Relaxed structures: Pnma IrGe(011) on Pm-3m HoHg(100)

2 cells of IrGe(011) on 6 of HoHg(100), with [01-1] along [010]; the film is strained by +1.8% and −1.2% in the plane and +0.0% along its normal. The learned potential PET-MAD placed the film on the substrate, for up to three pairs of terminations. DFT then relaxed up to 6 Å on each side of the interface, with the rest of the substrate held and the rest of the film rigid, and the same atoms of each slab alone.

The interface (32 Ge, 24 Hg, 24 Ho and 32 Ir atoms), relaxed in r2SCAN+rVV10:
112
Lattice="7.32 0 0 0 10.98 0 0 0 40.32" pbc="T T F"
Hg 1.829 1.824 7.312
Hg 5.489 1.824 7.312
Hg 1.829 5.484 7.312
Hg 5.489 5.484 7.312
Hg 1.829 9.144 7.312
Hg 5.489 9.144 7.312
Ho 0 3.655 8.994
Ho 3.66 3.655 8.994
Ho 0 7.315 8.994
Ho 3.66 7.315 8.994
Ho 0 10.975 8.994
Ho 3.66 10.975 8.994
Hg 1.834 1.836 10.878
Hg 5.494 1.836 10.878
Hg 1.834 5.496 10.878
Hg 5.494 5.496 10.878
Hg 1.834 9.156 10.878
Hg 5.494 9.156 10.878
Ho 0 0 12.758
Ho 3.66 0 12.758
Ho 0 3.66 12.758
Ho 3.66 3.66 12.758
Ho 0 7.32 12.758
Ho 3.66 7.32 12.758
Hg 1.83 1.83 14.588
Hg 5.49 1.83 14.588
Hg 1.83 5.49 14.588
Hg 5.49 5.49 14.588
Hg 1.83 9.15 14.588
Hg 5.49 9.15 14.588
Ho 3.663 7.322 16.349
Ho 0.008 3.649 16.372
Ho 3.656 3.659 16.395
Ho 7.317 7.303 16.376
Ho 7.295 10.912 16.519
Ho 3.627 0.091 16.552
Hg 5.584 1.883 18.149
Hg 1.902 9.083 18.097
Hg 5.353 9.147 18.133
Hg 1.643 1.812 18.231
Hg 1.834 5.494 18.197
Hg 5.484 5.465 18.2
Ho 7.241 7.495 19.935
Ho 3.593 3.478 19.965
Ho 0.021 3.867 20.139
Ho 3.678 7.182 20.056
Ho 5.317 0.045 20.714
Ho 1.662 10.764 20.733
Ge 1.751 2.382 21.888
Ge 5.438 2.984 21.943
Ge 1.77 7.779 21.938
Ge 5.42 8.425 21.912
Ir 7.037 1.207 22.64
Ir 3.368 9.566 22.642
Ir 3.295 4.106 22.715
Ir 6.957 6.663 22.678
Ir 3.802 1.299 22.755
Ir 0.152 9.476 22.772
Ir 3.817 6.788 22.919
Ir 0.15 3.98 22.972
Ge 1.77 0.172 23.797
Ge 5.376 5.061 23.791
Ge 1.718 5.721 23.789
Ge 5.426 10.605 23.794
Ge 0.03 2.348 24.919
Ge 3.684 2.904 24.874
Ge 0.022 7.851 24.864
Ge 3.687 8.393 24.898
Ir 5.293 1.255 25.72
Ir 1.658 4.021 25.733
Ir 5.317 6.741 25.736
Ir 1.639 9.502 25.704
Ir 2.076 1.266 25.969
Ir 5.737 3.99 25.992
Ir 2.073 6.767 25.996
Ir 5.731 9.489 25.961
Ge 0.005 0.19 26.879
Ge 3.667 5.073 26.887
Ge 0.004 5.684 26.885
Ge 3.665 10.56 26.881
Ge 1.882 2.947 27.947
Ge 1.882 8.437 27.947
Ge 5.542 2.322 27.957
Ge 5.542 7.812 27.957
Ir 3.488 1.271 28.83
Ir 7.149 4 28.822
Ir 3.488 6.761 28.83
Ir 7.149 9.49 28.822
Ir 0.235 1.258 29.075
Ir 3.895 4.007 29.078
Ir 0.235 6.748 29.075
Ir 3.895 9.497 29.078
Ge 5.515 0.146 29.969
Ge 1.854 5.12 29.966
Ge 5.515 5.636 29.969
Ge 1.854 10.61 29.966
Ge 3.725 2.331 31.071
Ge 0.063 2.942 31.063
Ge 3.725 7.821 31.071
Ge 0.063 8.432 31.063
Ir 1.625 1.226 31.948
Ir 1.625 6.716 31.948
Ir 5.288 4.044 31.954
Ir 5.288 9.534 31.954
Ir 5.813 1.293 32.097
Ir 2.146 3.975 32.098
Ir 5.813 6.783 32.097
Ir 2.146 9.465 32.098
Ge 3.704 0.268 32.829
Ge 0.048 5.001 32.833
Ge 3.704 5.758 32.829
Ge 0.048 10.491 32.833

The strained slab of Pnma IrGe(011) alone (32 Ge and 32 Ir atoms), relaxed in r2SCAN+rVV10:
64
Lattice="7.32 0 0 0 10.98 0 0 0 24" pbc="T T F"
Ge 1.916 2.264 6.612
Ge 5.576 2.989 6.612
Ge 1.916 7.754 6.612
Ge 5.576 8.479 6.613
Ir 7.141 1.213 7.289
Ir 3.482 4.039 7.29
Ir 7.141 6.703 7.29
Ir 3.482 9.529 7.29
Ir 3.999 1.281 7.479
Ir 0.339 3.97 7.479
Ir 3.999 6.771 7.479
Ir 0.339 9.461 7.479
Ge 1.909 0.171 8.328
Ge 5.57 5.082 8.331
Ge 1.909 5.661 8.328
Ge 5.57 10.573 8.331
Ge 0.037 2.346 9.431
Ge 3.699 2.906 9.431
Ge 0.037 7.836 9.431
Ge 3.699 8.396 9.431
Ir 5.301 1.254 10.348
Ir 1.642 3.999 10.343
Ir 5.301 6.744 10.348
Ir 1.642 9.489 10.343
Ir 2.073 1.251 10.556
Ir 5.731 4.001 10.56
Ir 2.073 6.741 10.556
Ir 5.731 9.491 10.56
Ge 0.014 0.19 11.465
Ge 3.674 5.064 11.469
Ge 0.014 5.68 11.465
Ge 3.674 10.554 11.47
Ge 5.568 2.312 12.547
Ge 1.908 2.937 12.538
Ge 5.568 7.802 12.547
Ge 1.908 8.427 12.538
Ir 3.514 1.261 13.421
Ir 7.175 3.99 13.412
Ir 3.514 6.751 13.421
Ir 7.175 9.48 13.412
Ir 0.261 1.248 13.665
Ir 3.921 3.997 13.669
Ir 0.261 6.738 13.665
Ir 3.921 9.487 13.669
Ge 5.542 0.136 14.56
Ge 1.88 5.109 14.557
Ge 5.542 5.626 14.56
Ge 1.88 10.6 14.557
Ge 3.752 2.321 15.661
Ge 0.09 2.932 15.653
Ge 3.752 7.811 15.661
Ge 0.09 8.422 15.653
Ir 1.651 1.216 16.539
Ir 5.314 4.034 16.544
Ir 1.651 6.706 16.539
Ir 5.314 9.524 16.544
Ir 5.839 1.283 16.688
Ir 2.172 3.965 16.689
Ir 5.839 6.773 16.688
Ir 2.172 9.455 16.689
Ge 3.73 0.258 17.419
Ge 0.074 4.991 17.424
Ge 3.73 5.748 17.419
Ge 0.074 10.481 17.424
